Computed properties of Ca4CBr4 (I4/mmm)

Ca4CBr4 was derived from Cd4CCl4 (I4/mmm; itself a randomly generated crystal) by replacing Cd by Ca, then replacing Cl by Br.

How was it computed?
r2SCAN: meta-GGA DFT (VASP), gave the structure
PBE0@PBE: hybrid DFT (GPAW), at the r2SCAN geometry
PBEsol: plane-wave DFT (VASP), relaxed for itself
PET-MAD-S 1.6+D3(BJ): machine-learned potential, relaxed for itself

Computing times, on virtual CPUs of a shared server
Method | k-points | One run
r2SCAN (VASP) | 5×5×5 | not given
r2SCAN (GPAW) | 5×5×5 | 8.3 min on 6 CPUs
PBEsol (VASP) | 5×5×5 | not given
SCAN (VASP) | 5×5×5 | not given
PBE0@PBE (GPAW) | 3×3×3 | 6 min on 2 CPUs
PET-MAD-S 1.6+D3(BJ) | n/a | under 1 s on 1 CPU
One run is the wall time to compute the 9-atom cell from scratch, at fixed geometry with those k-points, plus any analysis of its bands, orbitals and charges, which differs between methods.

The formation energy's elemental references include the Br2 molecule and diamond-cubic C.

Where are the atoms?
The crystal is tetragonal (I4/mmm). Its primitive cell in POSCAR format:
Ca4CBr4
1.0
-5.2236 0 0
0 5.2236 0
2.6118 -2.6118 -8.266
C Br Ca
1 4 4
Direct
0.5 0.5 0
0.1027 0.1027 0.2054
0.75 0.25 0.5
0.25 0.75 0.5
0.8973 0.8973 0.7946
0.5 0 0
0 0.5 0
0.6549 0.6549 0.3098
0.3451 0.3451 0.6902

What does the calculation predict?
Band gap (eV): r2SCAN gives 0.50, PBE0@PBE gives 1.64, PBEsol gives 0.13
Formation energy (eV/atom): r2SCAN gives −1.551, PBEsol gives −1.379, PET-MAD-S 1.6+D3(BJ) gives −1.642
Volume per atom (Å³): r2SCAN gives 25.06, PBEsol gives 24.09, PET-MAD-S 1.6+D3(BJ) gives 24.34
Bulk modulus (GPa): PET-MAD-S 1.6+D3(BJ) gives 47
Harmonic-mean electron mass (m_e): r2SCAN gives 0.225

In r2SCAN the gap is nearly direct; the valence edge is mainly C p; the conduction edge is mainly Ca d and Ca s.

What is known of its stability?
At 0 K, PET-MAD-S 1.6+D3(BJ) finds it unstable, with imaginary vibration in a supercell of 36 atoms (down to 59i cm⁻¹).